Relaxed point defects in In5As3Se3 (P31m)

Each is one defect in a periodic cell, named by the atoms that it adds and removes. Nearby atoms may have rearranged, and its site needn't be the most stable one. Unless it was free, the lattice is the bulk crystal's, which may come from another functional.

One Se vacancy (As18In30Se17), relaxed in r2SCAN:
65
Lattice="0 12.7944 0 11.0802 -6.3972 0 -11.0802 19.1915 -13.8176" pbc="T T T"
In -3.681 14.927 -13.78
In -7.327 17.021 -13.796
In -7.327 21.363 -13.796
In -11.043 23.44 -13.792
In -3.681 23.457 -13.78
In -11.043 27.739 -13.792
As -3.67 19.192 -11.576
As -0.196 12.795 -11.544
As -7.476 25.589 -11.432
As -3.749 14.936 -11.154
As -7.36 17.042 -11.162
As 0.006 17.046 -11.163
As -7.36 21.342 -11.162
As 0.006 21.338 -11.163
As -3.749 23.448 -11.154
In 2.258 12.795 -10.91
In -1.231 10.727 -10.372
In -5.103 12.795 -10.395
In -1.231 14.863 -10.372
In -4.828 17.221 -10.367
In -1.348 19.192 -10.425
In -4.828 21.164 -10.367
In 2.505 8.454 -10.298
In 2.505 17.136 -10.298
Se -1.113 19.192 -7.751
Se 2.51 8.965 -7.681
Se -1.28 10.734 -7.708
Se -5.069 12.795 -7.717
Se -1.28 14.856 -7.708
Se 2.51 16.625 -7.681
Se -4.881 17.178 -7.711
Se -4.881 21.207 -7.711
In 0.037 8.606 -6.856
In -3.791 10.646 -6.861
In 3.658 11.304 -6.889
In 3.658 14.286 -6.889
In -3.791 14.944 -6.861
In 0.037 16.984 -6.856
As 3.693 6.398 -4.692
As -3.669 19.192 -4.663
As 0.062 12.795 -4.625
As 3.692 2.076 -4.269
As 3.692 10.72 -4.269
As 0.005 4.259 -4.242
As 7.369 4.264 -4.239
As 0.005 8.537 -4.242
As 7.369 8.531 -4.239
In 2.557 4.354 -3.576
In 2.557 8.441 -3.576
In 6.216 1.994 -3.523
In -1.358 6.398 -3.508
In 5.996 6.398 -3.506
In -1.167 10.791 -3.534
In 6.216 10.801 -3.523
In -1.167 14.799 -3.534
In 2.34 12.795 -3.376
Se 2.523 4.319 -0.86
Se 2.523 8.477 -0.86
Se 9.891 -4.327 -0.832
Se 6.233 -2.061 -0.825
Se 9.83 0.001 -0.815
Se 6.233 2.062 -0.825
Se 9.891 4.328 -0.832
Se 6.087 6.398 -0.807
Se 2.42 0.001 -0.699
